Relaxed structures from a DFT study of an adlayer of OH on Si-terminated MnP-type RhSi(011) (axes b < a < c)

They can include metastable forms and reference structures, such as a clean host or a free molecule. Learned potentials proposed many of the starting structures, and made any amorphous part.

A slab (HORh48Si48), relaxed in rev-vdW-DF2 with the first 48 atoms held:
98
Lattice="13.2151 0 0 -5.5688 11.9845 0 0 0 22.5" pbc="T T F"
Si 12.645 1.027 6
Si 5.431 1.414 6
Si 7.949 4.023 6
Si 0.735 4.41 6
Si 3.253 7.019 6
Si 9.255 7.406 6
Si -1.443 10.016 6
Si 4.559 10.403 6
Rh 10.353 0.718 6.726
Rh 1.421 2.201 6.726
Rh 5.657 3.714 6.726
Rh 9.94 5.197 6.726
Rh 0.961 6.71 6.726
Rh 5.244 8.194 6.726
Rh -3.735 9.707 6.726
Rh 0.548 11.19 6.726
Rh 3.475 0.243 6.992
Rh 7.711 1.756 6.992
Rh -1.221 3.239 6.992
Rh 3.015 4.752 6.992
Rh 7.298 6.235 6.992
Rh -1.681 7.748 6.992
Rh 2.602 9.231 6.992
Rh 6.838 10.744 6.992
Si 3.701 2.543 7.718
Si 9.702 2.93 7.718
Si -0.995 5.539 7.718
Si 5.006 5.926 7.718
Si 7.524 8.535 7.718
Si 0.31 8.922 7.718
Si 2.828 11.531 7.718
Si -4.386 11.918 7.718
Si 0.161 2.173 8.795
Si 6.162 2.559 8.795
Si 8.68 5.169 8.795
Si 1.466 5.556 8.795
Si 3.984 8.165 8.795
Si -3.23 8.552 8.795
Si -0.712 11.161 8.795
Si 5.289 11.548 8.795
Rh 6.848 0.35 9.521
Rh 11.084 1.863 9.521
Rh 2.152 3.346 9.521
Rh 6.388 4.859 9.521
Rh -2.544 6.343 9.521
Rh 1.692 7.856 9.521
Rh 5.975 9.339 9.521
Rh -3.004 10.852 9.521
Rh 4.225 1.395 9.731
Rh 8.436 2.919 9.723
Rh -0.47 4.391 9.713
Rh 3.744 5.916 9.73
Rh 8.048 7.387 9.73
Rh -0.95 8.911 9.732
Rh 3.351 10.382 9.727
Rh 7.566 11.913 9.729
Si 9.131 0.718 10.486
Si 1.927 1.084 10.476
Si 4.427 3.705 10.48
Si 10.451 4.074 10.467
Si -0.268 6.696 10.485
Si 5.752 7.075 10.48
Si 8.251 9.7 10.476
Si 1.056 10.074 10.487
Si 5.628 0.469 11.669
Si 11.66 0.823 11.706
Si 0.916 3.469 11.658
Si 7.011 3.782 11.662
Si 9.445 6.45 11.673
Si 2.313 6.791 11.666
Si 4.74 9.452 11.662
Si -2.374 9.781 11.666
Rh 7.728 1.575 12.244
Rh -1.378 3.177 12.208
Rh 6.837 10.575 12.247
Rh 3.317 0.172 12.252
Rh 3.017 4.58 12.26
Rh 7.139 6.16 12.252
Rh -1.682 7.567 12.262
Rh 2.439 9.159 12.264
Rh 0.71 1.169 12.488
Rh 5.016 2.643 12.498
Rh 9.232 4.142 12.462
Rh 0.322 5.643 12.508
Rh 4.543 7.163 12.502
Rh 8.84 8.635 12.493
Rh -0.152 10.167 12.507
Rh 4.145 11.621 12.468
Si 2.706 2.345 13.034
Si 5.245 4.949 13.04
Si 0.542 7.947 13.047
Si 6.54 8.343 13.035
Si -4.152 10.945 13.028
Si -1.988 5.308 13.053
Si 1.856 11.349 13.058
Si 9.94 1.961 13.295
O 10.168 1.942 14.942
H 9.804 1.176 15.419

A slab (HORh48Si48), relaxed in rev-vdW-DF2 with the first 48 atoms held:
98
Lattice="13.2151 0 0 -5.5688 11.9845 0 0 0 22.5" pbc="T T F"
Si 12.645 1.027 6
Si 5.431 1.414 6
Si 7.949 4.023 6
Si 0.735 4.41 6
Si 3.253 7.019 6
Si 9.255 7.406 6
Si -1.443 10.016 6
Si 4.559 10.403 6
Rh 10.353 0.718 6.726
Rh 1.421 2.201 6.726
Rh 5.657 3.714 6.726
Rh 9.94 5.197 6.726
Rh 0.961 6.71 6.726
Rh 5.244 8.194 6.726
Rh -3.735 9.707 6.726
Rh 0.548 11.19 6.726
Rh 3.475 0.243 6.992
Rh 7.711 1.756 6.992
Rh -1.221 3.239 6.992
Rh 3.015 4.752 6.992
Rh 7.298 6.235 6.992
Rh -1.681 7.748 6.992
Rh 2.602 9.231 6.992
Rh 6.838 10.744 6.992
Si 3.701 2.543 7.718
Si 9.702 2.93 7.718
Si -0.995 5.539 7.718
Si 5.006 5.926 7.718
Si 7.524 8.535 7.718
Si 0.31 8.922 7.718
Si 2.828 11.531 7.718
Si -4.386 11.918 7.718
Si 0.161 2.173 8.795
Si 6.162 2.559 8.795
Si 8.68 5.169 8.795
Si 1.466 5.556 8.795
Si 3.984 8.165 8.795
Si -3.23 8.552 8.795
Si -0.712 11.161 8.795
Si 5.289 11.548 8.795
Rh 6.848 0.35 9.521
Rh 11.084 1.863 9.521
Rh 2.152 3.346 9.521
Rh 6.388 4.859 9.521
Rh -2.544 6.343 9.521
Rh 1.692 7.856 9.521
Rh 5.975 9.339 9.521
Rh -3.004 10.852 9.521
Rh 4.224 1.395 9.73
Rh 8.437 2.92 9.723
Rh -0.47 4.39 9.714
Rh 3.744 5.917 9.73
Rh 8.048 7.387 9.73
Rh -0.95 8.911 9.731
Rh 3.351 10.381 9.727
Rh 7.566 11.914 9.728
Si 9.131 0.717 10.483
Si 1.927 1.084 10.477
Si 4.427 3.705 10.48
Si 10.452 4.073 10.469
Si -0.268 6.696 10.485
Si 5.752 7.074 10.481
Si 8.252 9.701 10.475
Si 1.056 10.074 10.489
Si 5.627 0.47 11.668
Si 11.659 0.824 11.708
Si 0.916 3.469 11.659
Si 7.011 3.783 11.662
Si 9.444 6.452 11.673
Si 2.313 6.793 11.666
Si 4.739 9.45 11.661
Si -2.373 9.783 11.666
Rh 7.729 1.574 12.24
Rh -1.377 3.176 12.216
Rh 6.838 10.575 12.244
Rh 3.317 0.174 12.252
Rh 3.016 4.581 12.261
Rh 7.139 6.162 12.255
Rh -1.682 7.568 12.261
Rh 2.437 9.16 12.265
Rh 0.709 1.17 12.49
Rh 5.016 2.644 12.498
Rh 9.23 4.143 12.462
Rh 0.322 5.644 12.507
Rh 4.543 7.163 12.503
Rh 8.841 8.636 12.493
Rh -0.152 10.169 12.51
Rh 4.143 11.62 12.46
Si 2.706 2.347 13.035
Si 5.245 4.949 13.039
Si -1.989 5.311 13.048
Si 0.542 7.949 13.048
Si 6.54 8.345 13.035
Si -4.153 10.946 13.027
Si 1.857 11.352 13.061
Si 9.931 1.955 13.293
O 10.095 1.812 14.942
H 10.704 2.446 15.357

A slab (H4O4Rh48Si48), relaxed in rev-vdW-DF2 with the first 48 atoms held:
104
Lattice="13.2151 0 0 -5.5688 11.9845 0 0 0 22.5" pbc="T T F"
Si 12.645 1.027 6
Si 5.431 1.414 6
Si 7.949 4.023 6
Si 0.735 4.41 6
Si 3.253 7.019 6
Si 9.255 7.406 6
Si -1.443 10.016 6
Si 4.559 10.403 6
Rh 10.353 0.718 6.726
Rh 1.421 2.201 6.726
Rh 5.657 3.714 6.726
Rh 9.94 5.197 6.726
Rh 0.961 6.71 6.726
Rh 5.244 8.194 6.726
Rh -3.735 9.707 6.726
Rh 0.548 11.19 6.726
Rh 3.475 0.243 6.992
Rh 7.711 1.756 6.992
Rh -1.221 3.239 6.992
Rh 3.015 4.752 6.992
Rh 7.298 6.235 6.992
Rh -1.681 7.748 6.992
Rh 2.602 9.231 6.992
Rh 6.838 10.744 6.992
Si 3.701 2.543 7.718
Si 9.702 2.93 7.718
Si -0.995 5.539 7.718
Si 5.006 5.926 7.718
Si 7.524 8.535 7.718
Si 0.31 8.922 7.718
Si 2.828 11.531 7.718
Si -4.386 11.918 7.718
Si 0.161 2.173 8.795
Si 6.162 2.559 8.795
Si 8.68 5.169 8.795
Si 1.466 5.556 8.795
Si 3.984 8.165 8.795
Si -3.23 8.552 8.795
Si -0.712 11.161 8.795
Si 5.289 11.548 8.795
Rh 6.848 0.35 9.521
Rh 11.084 1.863 9.521
Rh 2.152 3.346 9.521
Rh 6.388 4.859 9.521
Rh -2.544 6.343 9.521
Rh 1.692 7.856 9.521
Rh 5.975 9.339 9.521
Rh -3.004 10.852 9.521
Rh 4.228 1.389 9.709
Rh 8.436 2.929 9.728
Rh -0.462 4.391 9.728
Rh 3.738 5.917 9.709
Rh 8.051 7.381 9.709
Rh -0.955 8.922 9.728
Rh 3.361 10.383 9.728
Rh 7.561 11.91 9.709
Si 9.122 0.711 10.466
Si 1.935 1.081 10.478
Si 4.425 3.709 10.478
Si 10.452 4.078 10.466
Si -0.27 6.703 10.466
Si 5.758 7.074 10.478
Si 8.248 9.701 10.478
Si 1.06 10.07 10.466
Si 5.591 0.468 11.659
Si 11.72 0.774 11.659
Si 0.979 3.429 11.724
Si 6.957 3.831 11.724
Si 9.415 6.46 11.658
Si 2.328 6.766 11.659
Si 4.803 9.422 11.724
Si -2.435 9.824 11.724
Rh 3.293 0.184 12.208
Rh 7.706 1.586 12.229
Rh -1.373 3.162 12.229
Rh 3.038 4.562 12.207
Rh 7.116 6.176 12.207
Rh -1.686 7.578 12.229
Rh 2.45 9.155 12.229
Rh 6.861 10.554 12.207
Rh 0.716 1.16 12.448
Rh 5.01 2.636 12.448
Rh 4.539 7.152 12.448
Rh 8.833 8.628 12.447
Rh 9.232 4.162 12.479
Rh 0.321 5.632 12.479
Rh -0.16 10.155 12.479
Rh 4.144 11.624 12.479
Si 9.941 1.95 13.009
Si -1.984 5.343 13.009
Si 0.549 7.942 13.009
Si 1.839 11.335 13.009
Si 2.743 2.321 13.31
Si 5.208 4.963 13.31
Si 6.567 8.312 13.309
Si -4.185 10.955 13.31
O 2.694 2.456 14.972
O 5.352 4.976 14.971
O 6.519 8.45 14.971
O -4.04 10.969 14.972
H 2.325 1.678 15.431
H 4.804 4.312 15.431
H 6.147 7.676 15.434
H -4.587 10.306 15.434

A slab (H4O4Rh48Si48), relaxed in rev-vdW-DF2 with the first 48 atoms held:
104
Lattice="13.2151 0 0 -5.5688 11.9845 0 0 0 22.5" pbc="T T F"
Si 12.645 1.027 6
Si 5.431 1.414 6
Si 7.949 4.023 6
Si 0.735 4.41 6
Si 3.253 7.019 6
Si 9.255 7.406 6
Si -1.443 10.016 6
Si 4.559 10.403 6
Rh 10.353 0.718 6.726
Rh 1.421 2.201 6.726
Rh 5.657 3.714 6.726
Rh 9.94 5.197 6.726
Rh 0.961 6.71 6.726
Rh 5.244 8.194 6.726
Rh -3.735 9.707 6.726
Rh 0.548 11.19 6.726
Rh 3.475 0.243 6.992
Rh 7.711 1.756 6.992
Rh -1.221 3.239 6.992
Rh 3.015 4.752 6.992
Rh 7.298 6.235 6.992
Rh -1.681 7.748 6.992
Rh 2.602 9.231 6.992
Rh 6.838 10.744 6.992
Si 3.701 2.543 7.718
Si 9.702 2.93 7.718
Si -0.995 5.539 7.718
Si 5.006 5.926 7.718
Si 7.524 8.535 7.718
Si 0.31 8.922 7.718
Si 2.828 11.531 7.718
Si -4.386 11.918 7.718
Si 0.161 2.173 8.795
Si 6.162 2.559 8.795
Si 8.68 5.169 8.795
Si 1.466 5.556 8.795
Si 3.984 8.165 8.795
Si -3.23 8.552 8.795
Si -0.712 11.161 8.795
Si 5.289 11.548 8.795
Rh 6.848 0.35 9.521
Rh 11.084 1.863 9.521
Rh 2.152 3.346 9.521
Rh 6.388 4.859 9.521
Rh -2.544 6.343 9.521
Rh 1.692 7.856 9.521
Rh 5.975 9.339 9.521
Rh -3.004 10.852 9.521
Rh 4.225 1.388 9.723
Rh 8.432 2.927 9.722
Rh -0.461 4.39 9.712
Rh 3.735 5.918 9.701
Rh 8.053 7.383 9.712
Rh -0.953 8.916 9.731
Rh 3.361 10.383 9.725
Rh 7.564 11.917 9.717
Si 9.128 0.721 10.475
Si 1.931 1.089 10.492
Si 4.426 3.71 10.466
Si 10.454 4.071 10.454
Si -0.272 6.695 10.472
Si 5.76 7.071 10.466
Si 8.242 9.698 10.474
Si 1.062 10.073 10.473
Si 5.607 0.461 11.668
Si 11.671 0.808 11.709
Si 0.968 3.432 11.706
Si 6.956 3.816 11.723
Si 9.419 6.449 11.669
Si 2.309 6.766 11.654
Si 4.789 9.407 11.722
Si -2.392 9.788 11.682
Rh 3.295 0.172 12.243
Rh 7.719 1.577 12.219
Rh -1.371 3.171 12.189
Rh 3.035 4.566 12.186
Rh 7.117 6.166 12.193
Rh -1.691 7.56 12.239
Rh 2.442 9.147 12.233
Rh 6.839 10.565 12.217
Rh 5.004 2.628 12.434
Rh 9.223 4.134 12.438
Rh 4.526 7.133 12.424
Rh 4.142 11.609 12.445
Rh 0.713 1.175 12.479
Rh 0.317 5.63 12.488
Rh 8.821 8.623 12.469
Rh -0.152 10.156 12.492
Si -1.997 5.3 13.027
Si 0.543 7.934 13.024
Si 1.857 11.343 13.028
Si -4.18 10.937 13.055
Si 9.938 1.953 13.27
Si 2.736 2.361 13.294
Si 5.203 4.957 13.293
Si 6.539 8.286 13.3
O 10.16 1.938 14.918
O 2.708 2.576 14.952
O 5.331 4.981 14.956
O 6.412 8.403 14.952
H 9.813 1.164 15.393
H 4.768 4.33 15.415
H 6.048 7.608 15.384
H 2.165 1.952 15.465

A slab (H4O4Rh48Si48), relaxed in rev-vdW-DF2 with the first 48 atoms held:
104
Lattice="13.2151 0 0 -5.5688 11.9845 0 0 0 22.5" pbc="T T F"
Si 12.645 1.027 6
Si 5.431 1.414 6
Si 7.949 4.023 6
Si 0.735 4.41 6
Si 3.253 7.019 6
Si 9.255 7.406 6
Si -1.443 10.016 6
Si 4.559 10.403 6
Rh 10.353 0.718 6.726
Rh 1.421 2.201 6.726
Rh 5.657 3.714 6.726
Rh 9.94 5.197 6.726
Rh 0.961 6.71 6.726
Rh 5.244 8.194 6.726
Rh -3.735 9.707 6.726
Rh 0.548 11.19 6.726
Rh 3.475 0.243 6.992
Rh 7.711 1.756 6.992
Rh -1.221 3.239 6.992
Rh 3.015 4.752 6.992
Rh 7.298 6.235 6.992
Rh -1.681 7.748 6.992
Rh 2.602 9.231 6.992
Rh 6.838 10.744 6.992
Si 3.701 2.543 7.718
Si 9.702 2.93 7.718
Si -0.995 5.539 7.718
Si 5.006 5.926 7.718
Si 7.524 8.535 7.718
Si 0.31 8.922 7.718
Si 2.828 11.531 7.718
Si -4.386 11.918 7.718
Si 0.161 2.173 8.795
Si 6.162 2.559 8.795
Si 8.68 5.169 8.795
Si 1.466 5.556 8.795
Si 3.984 8.165 8.795
Si -3.23 8.552 8.795
Si -0.712 11.161 8.795
Si 5.289 11.548 8.795
Rh 6.848 0.35 9.521
Rh 11.084 1.863 9.521
Rh 2.152 3.346 9.521
Rh 6.388 4.859 9.521
Rh -2.544 6.343 9.521
Rh 1.692 7.856 9.521
Rh 5.975 9.339 9.521
Rh -3.004 10.852 9.521
Rh 4.228 1.395 9.72
Rh 8.437 2.927 9.729
Rh -0.467 4.39 9.727
Rh 3.735 5.919 9.721
Rh 8.053 7.379 9.701
Rh -0.961 8.919 9.722
Rh 3.362 10.383 9.713
Rh 7.562 11.912 9.71
Si 9.12 0.707 10.471
Si 1.93 1.073 10.478
Si 4.431 3.715 10.492
Si 10.449 4.078 10.474
Si -0.266 6.715 10.474
Si 5.757 7.076 10.464
Si 8.245 9.702 10.464
Si 1.061 10.064 10.455
Si 5.599 0.464 11.676
Si 11.713 0.775 11.661
Si 0.929 3.446 11.679
Si 6.962 3.824 11.714
Si 9.431 6.449 11.656
Si 2.268 6.796 11.706
Si 4.792 9.424 11.72
Si -2.44 9.8 11.72
Rh 3.303 0.165 12.221
Rh 7.7 1.577 12.237
Rh -1.387 3.159 12.241
Rh 3.021 4.564 12.24
Rh 7.121 6.179 12.183
Rh -1.677 7.567 12.22
Rh 2.449 9.16 12.186
Rh 6.854 10.552 12.195
Rh 4.522 7.146 12.423
Rh 8.821 8.611 12.422
Rh -0.17 10.127 12.439
Rh 0.715 1.148 12.478
Rh 5.018 2.65 12.484
Rh 9.229 4.166 12.487
Rh 0.312 5.625 12.452
Rh 4.14 11.624 12.483
Si 9.928 1.945 13.017
Si -1.98 5.352 13.038
Si 1.828 11.298 13.022
Si 2.718 2.324 13.063
Si 5.239 4.991 13.287
Si 0.542 7.953 13.271
Si 6.556 8.305 13.29
Si -4.201 10.915 13.306
O 5.441 5.06 14.946
O 0.76 7.942 14.919
O 6.519 8.423 14.953
O -4.041 10.856 14.957
H 0.365 7.195 15.4
H 6.151 7.639 15.403
H -4.594 10.181 15.392
H 5.053 4.333 15.462

A slab (H4O4Rh48Si48), relaxed in rev-vdW-DF2 with the first 48 atoms held:
104
Lattice="13.2151 0 0 -5.5688 11.9845 0 0 0 22.5" pbc="T T F"
Si 12.645 1.027 6
Si 5.431 1.414 6
Si 7.949 4.023 6
Si 0.735 4.41 6
Si 3.253 7.019 6
Si 9.255 7.406 6
Si -1.443 10.016 6
Si 4.559 10.403 6
Rh 10.353 0.718 6.726
Rh 1.421 2.201 6.726
Rh 5.657 3.714 6.726
Rh 9.94 5.197 6.726
Rh 0.961 6.71 6.726
Rh 5.244 8.194 6.726
Rh -3.735 9.707 6.726
Rh 0.548 11.19 6.726
Rh 3.475 0.243 6.992
Rh 7.711 1.756 6.992
Rh -1.221 3.239 6.992
Rh 3.015 4.752 6.992
Rh 7.298 6.235 6.992
Rh -1.681 7.748 6.992
Rh 2.602 9.231 6.992
Rh 6.838 10.744 6.992
Si 3.701 2.543 7.718
Si 9.702 2.93 7.718
Si -0.995 5.539 7.718
Si 5.006 5.926 7.718
Si 7.524 8.535 7.718
Si 0.31 8.922 7.718
Si 2.828 11.531 7.718
Si -4.386 11.918 7.718
Si 0.161 2.173 8.795
Si 6.162 2.559 8.795
Si 8.68 5.169 8.795
Si 1.466 5.556 8.795
Si 3.984 8.165 8.795
Si -3.23 8.552 8.795
Si -0.712 11.161 8.795
Si 5.289 11.548 8.795
Rh 6.848 0.35 9.521
Rh 11.084 1.863 9.521
Rh 2.152 3.346 9.521
Rh 6.388 4.859 9.521
Rh -2.544 6.343 9.521
Rh 1.692 7.856 9.521
Rh 5.975 9.339 9.521
Rh -3.004 10.852 9.521
Rh 4.23 1.387 9.702
Rh 8.437 2.928 9.73
Rh -0.463 4.389 9.724
Rh 3.737 5.924 9.71
Rh 8.051 7.387 9.719
Rh -0.96 8.919 9.722
Rh 3.358 10.382 9.715
Rh 7.561 11.907 9.723
Si 9.12 0.708 10.471
Si 1.935 1.083 10.468
Si 4.421 3.715 10.463
Si 10.451 4.081 10.474
Si -0.265 6.712 10.47
Si 5.752 7.067 10.475
Si 8.254 9.702 10.495
Si 1.06 10.061 10.457
Si 5.598 0.446 11.662
Si 11.704 0.775 11.666
Si 0.972 3.421 11.724
Si 6.956 3.816 11.725
Si 9.431 6.466 11.669
Si 2.276 6.794 11.703
Si 4.75 9.447 11.675
Si -2.434 9.807 11.707
Rh 3.297 0.18 12.183
Rh 7.697 1.573 12.23
Rh -1.382 3.157 12.232
Rh 3.029 4.568 12.189
Rh 7.128 6.163 12.22
Rh -1.671 7.569 12.221
Rh 2.442 9.156 12.2
Rh 6.847 10.549 12.25
Rh 0.709 1.149 12.437
Rh 4.998 2.619 12.416
Rh 0.317 5.615 12.434
Rh -0.173 10.126 12.442
Rh 9.23 4.167 12.486
Rh 4.527 7.141 12.465
Rh 8.842 8.641 12.489
Rh 4.135 11.631 12.493
Si 9.928 1.955 13.016
Si -1.972 5.352 13.029
Si 1.822 11.3 13.027
Si 6.532 8.309 13.064
Si 2.743 2.317 13.288
Si 5.186 4.931 13.297
Si 0.532 7.934 13.272
Si -4.145 10.972 13.297
O 5.338 4.868 14.948
O 0.679 7.799 14.922
O 2.715 2.442 14.95
O -3.929 11.042 14.954
H 1.318 8.401 15.34
H 2.36 1.657 15.409
H 4.774 4.198 15.378
H -4.278 10.297 15.474

A slab (H8O8Rh48Si48), relaxed in rev-vdW-DF2 with the first 48 atoms held:
112
Lattice="13.2151 0 0 -5.5688 11.9845 0 0 0 22.5" pbc="T T F"
Si 12.645 1.027 6
Si 5.431 1.414 6
Si 7.949 4.023 6
Si 0.735 4.41 6
Si 3.253 7.019 6
Si 9.255 7.406 6
Si -1.443 10.016 6
Si 4.559 10.403 6
Rh 10.353 0.718 6.726
Rh 1.421 2.201 6.726
Rh 5.657 3.714 6.726
Rh 9.94 5.197 6.726
Rh 0.961 6.71 6.726
Rh 5.244 8.194 6.726
Rh -3.735 9.707 6.726
Rh 0.548 11.19 6.726
Rh 3.475 0.243 6.992
Rh 7.711 1.756 6.992
Rh -1.221 3.239 6.992
Rh 3.015 4.752 6.992
Rh 7.298 6.235 6.992
Rh -1.681 7.748 6.992
Rh 2.602 9.231 6.992
Rh 6.838 10.744 6.992
Si 3.701 2.543 7.718
Si 9.702 2.93 7.718
Si -0.995 5.539 7.718
Si 5.006 5.926 7.718
Si 7.524 8.535 7.718
Si 0.31 8.922 7.718
Si 2.828 11.531 7.718
Si -4.386 11.918 7.718
Si 0.161 2.173 8.795
Si 6.162 2.559 8.795
Si 8.68 5.169 8.795
Si 1.466 5.556 8.795
Si 3.984 8.165 8.795
Si -3.23 8.552 8.795
Si -0.712 11.161 8.795
Si 5.289 11.548 8.795
Rh 6.848 0.35 9.521
Rh 11.084 1.863 9.521
Rh 2.152 3.346 9.521
Rh 6.388 4.859 9.521
Rh -2.544 6.343 9.521
Rh 1.692 7.856 9.521
Rh 5.975 9.339 9.521
Rh -3.004 10.852 9.521
Rh 4.241 1.392 9.713
Rh 8.431 2.935 9.713
Rh -0.454 4.389 9.713
Rh 3.735 5.931 9.713
Rh 8.065 7.385 9.713
Rh -0.961 8.927 9.713
Rh 3.369 10.381 9.713
Rh 7.558 11.924 9.713
Si 9.113 0.722 10.469
Si 1.947 1.079 10.469
Si 4.417 3.718 10.469
Si 10.466 4.075 10.469
Si -0.279 6.715 10.469
Si 5.77 7.071 10.469
Si 8.241 9.711 10.469
Si 1.074 10.067 10.469
Si 5.662 0.441 11.723
Si 11.665 0.826 11.722
Si 0.966 3.437 11.722
Si 6.969 3.822 11.722
Si 9.485 6.433 11.723
Si 2.274 6.819 11.722
Si 4.789 9.429 11.723
Si -2.422 9.815 11.722
Rh 3.315 0.186 12.196
Rh 7.727 1.587 12.196
Rh -1.381 3.182 12.195
Rh 3.031 4.583 12.195
Rh 7.138 6.178 12.196
Rh -1.665 7.579 12.196
Rh 2.442 9.174 12.196
Rh 6.854 10.575 12.196
Rh 0.715 1.159 12.424
Rh 5.01 2.635 12.424
Rh 9.234 4.156 12.424
Rh 0.314 5.631 12.424
Rh 4.538 7.152 12.424
Rh 8.833 8.627 12.424
Rh -0.158 10.148 12.424
Rh 4.137 11.624 12.424
Si 9.908 1.97 13.283
Si 2.744 2.325 13.283
Si 5.212 4.966 13.283
Si -1.952 5.321 13.283
Si 0.516 7.962 13.283
Si 6.567 8.317 13.283
Si -4.18 10.958 13.283
Si 1.871 11.313 13.283
O 10.054 1.995 14.944
O 2.705 2.47 14.943
O 5.357 4.99 14.944
O -1.991 5.465 14.943
O 0.662 7.987 14.944
O 6.528 8.462 14.943
O -4.034 10.983 14.944
O 1.832 11.458 14.943
H 9.509 1.334 15.411
H 2.334 1.698 15.412
H 4.813 4.329 15.411
H 10.853 4.694 15.411
H 0.117 7.325 15.411
H 6.158 7.69 15.412
H -4.579 10.322 15.411
H 1.462 10.687 15.412

A slab (H8O8Rh48Si48), relaxed in rev-vdW-DF2 with the first 48 atoms held:
112
Lattice="13.2151 0 0 -5.5688 11.9845 0 0 0 22.5" pbc="T T F"
Si 12.645 1.027 6
Si 5.431 1.414 6
Si 7.949 4.023 6
Si 0.735 4.41 6
Si 3.253 7.019 6
Si 9.255 7.406 6
Si -1.443 10.016 6
Si 4.559 10.403 6
Rh 10.353 0.718 6.726
Rh 1.421 2.201 6.726
Rh 5.657 3.714 6.726
Rh 9.94 5.197 6.726
Rh 0.961 6.71 6.726
Rh 5.244 8.194 6.726
Rh -3.735 9.707 6.726
Rh 0.548 11.19 6.726
Rh 3.475 0.243 6.992
Rh 7.711 1.756 6.992
Rh -1.221 3.239 6.992
Rh 3.015 4.752 6.992
Rh 7.298 6.235 6.992
Rh -1.681 7.748 6.992
Rh 2.602 9.231 6.992
Rh 6.838 10.744 6.992
Si 3.701 2.543 7.718
Si 9.702 2.93 7.718
Si -0.995 5.539 7.718
Si 5.006 5.926 7.718
Si 7.524 8.535 7.718
Si 0.31 8.922 7.718
Si 2.828 11.531 7.718
Si -4.386 11.918 7.718
Si 0.161 2.173 8.795
Si 6.162 2.559 8.795
Si 8.68 5.169 8.795
Si 1.466 5.556 8.795
Si 3.984 8.165 8.795
Si -3.23 8.552 8.795
Si -0.712 11.161 8.795
Si 5.289 11.548 8.795
Rh 6.848 0.35 9.521
Rh 11.084 1.863 9.521
Rh 2.152 3.346 9.521
Rh 6.388 4.859 9.521
Rh -2.544 6.343 9.521
Rh 1.692 7.856 9.521
Rh 5.975 9.339 9.521
Rh -3.004 10.852 9.521
Rh 4.241 1.393 9.713
Rh 8.433 2.936 9.715
Rh -0.457 4.387 9.714
Rh 3.735 5.93 9.712
Rh 8.065 7.384 9.712
Rh -0.962 8.928 9.707
Rh 3.369 10.381 9.711
Rh 7.558 11.924 9.712
Si 9.111 0.724 10.467
Si 1.947 1.079 10.469
Si 4.421 3.717 10.469
Si 10.461 4.073 10.482
Si -0.278 6.713 10.461
Si 5.771 7.07 10.468
Si 8.239 9.711 10.466
Si 1.075 10.067 10.464
Si 5.663 0.444 11.722
Si 11.665 0.829 11.716
Si 0.968 3.438 11.722
Si 6.979 3.823 11.73
Si 9.486 6.427 11.724
Si 2.277 6.819 11.723
Si 4.791 9.425 11.723
Si -2.427 9.82 11.72
Rh 3.315 0.189 12.195
Rh 7.728 1.587 12.204
Rh -1.375 3.188 12.204
Rh 3.033 4.583 12.193
Rh 7.141 6.176 12.195
Rh -1.667 7.585 12.178
Rh 2.442 9.175 12.195
Rh 6.854 10.576 12.194
Rh 0.716 1.161 12.425
Rh 5.013 2.638 12.428
Rh 0.312 5.636 12.417
Rh 4.541 7.151 12.425
Rh 8.833 8.627 12.419
Rh -0.161 10.145 12.414
Rh 4.138 11.617 12.417
Rh 9.247 4.153 12.456
Si 9.914 1.949 13.293
Si 2.745 2.326 13.283
Si 5.215 4.965 13.284
Si -1.952 5.329 13.302
Si 0.508 7.957 13.274
Si 6.57 8.317 13.282
Si -4.184 10.957 13.281
Si 1.865 11.308 13.272
O 10.146 1.869 14.939
O 2.713 2.481 14.943
O 5.349 4.997 14.946
O -2.036 5.511 14.945
O 0.566 7.867 14.938
O 6.528 8.462 14.944
O -4.034 10.973 14.942
O 1.713 11.337 14.937
H 10.237 0.979 15.319
H -1.464 6.211 15.312
H 7.406 0.222 15.359
H 2.311 1.731 15.42
H 4.783 4.354 15.412
H 6.182 7.678 15.411
H 0.971 8.634 15.384
H -4.552 10.289 15.405
